Relaxed crystal structures

CeCuS2 (P21/c), relaxed in r2SCAN:
{"group": "P2_1/c", "cell": {"a": 6.567, "b": 7.232, "c": 6.875, "beta": 98.09}, "sites": [["Ce", "4e", 0.1907, 0.0533, 0.3038], ["Cu", "4e", 0.4241, 0.66, 0.4493], ["S", "4e", 0.0897, 0.7257, 0.4981], ["S", "4e", 0.4151, 0.1171, 0.7229]]}

CeTa3S6 (P6322), relaxed in r2SCAN:
{"group": "P6_322", "cell": {"a": 5.788, "c": 14.54}, "sites": [["Ce", "2c", "1/3", "2/3", 0.25], ["Ta", "2a", 0, 0, 0], ["Ta", "4f", "1/3", "2/3", 1.0007], ["S", "12i", 0.3333, 0.0044, 0.3924]]}

CeTa3Se6 (P6322), relaxed in r2SCAN:
{"group": "P6_322", "cell": {"a": 6.035, "c": 15.13}, "sites": [["Ce", "2c", "1/3", "2/3", 0.25], ["Ta", "2a", 0, 0, 0], ["Ta", "4f", "1/3", "2/3", 0.0019], ["Se", "12i", 0.3344, 0.008, 0.3904]]}

CeTa3S6 (R32), relaxed in r2SCAN:
{"group": "R32", "cell": {"a": 5.785, "c": 21.789}, "sites": [["Ce", "3a", 0, 0, 0], ["Ta", "3b", 0, 0, 0.5], ["Ta", "6c", 0, 0, 0.1663], ["S", "18f", 0.3376, 0.0002, 0.0948]]}

Ce2Ta3Nb3S12 (R32), relaxed in r2SCAN:
{"group": "R32", "cell": {"a": 5.806, "c": 43.508}, "sites": [["Ce", "6c", 0, 0, 0.25], ["Ta", "3a", 0, 0, 0], ["Ta", "6c", 0, 0, 0.3332], ["Nb", "3b", 0, 0, 0.5], ["Nb", "6c", 0, 0, 0.1668], ["S", "18f", 0.3373, 0.0007, 0.2974], ["S", "18f", 0.3366, -0.0007, 0.2027]]}

CeTa3S6 (P-62m), relaxed in r2SCAN:
{"group": "P-62m", "cell": {"a": 5.805, "c": 7.105}, "sites": [["Ce", "1a", 0, 0, 0], ["Ta", "3g", 0.6707, 0, 0.5], ["S", "6i", 0.3408, 0, 0.2805]]}

Ce2Ta3Nb3S12 (P-62m), relaxed in r2SCAN:
{"group": "P-62m", "cell": {"a": 5.826, "c": 14.167}, "sites": [["Ce", "2e", 0, 0, 0.2499], ["Ta", "3f", 0.6709, 0, 0], ["Nb", "3g", 0.67, 0, 0.5], ["S", "6i", 0.3409, 0, 0.1098], ["S", "6i", 0.3403, 0, 0.3897]]}

Ce2Ta3V3S12 (P-62m), relaxed in r2SCAN:
{"group": "P-62m", "cell": {"a": 5.767, "c": 13.991}, "sites": [["Ce", "2e", 0, 0, 0.2559], ["Ta", "3f", 0.6711, 0, 0], ["V", "3g", 0.6715, 0, 0.5], ["S", "6i", 0.3408, 0, 0.112], ["S", "6i", 0.3408, 0, 0.3968]]}

Ce2Ta3Nb3Se6S6 (P-62m), relaxed in r2SCAN:
{"group": "P-62m", "cell": {"a": 5.948, "c": 14.531}, "sites": [["Ce", "2e", 0, 0, 0.2595], ["Ta", "3f", 0.6718, 0, 0], ["Nb", "3g", 0.6703, 0, 0.5], ["Se", "6i", 0.342, 0, 0.1153], ["S", "6i", 0.3397, 0, 0.394]]}
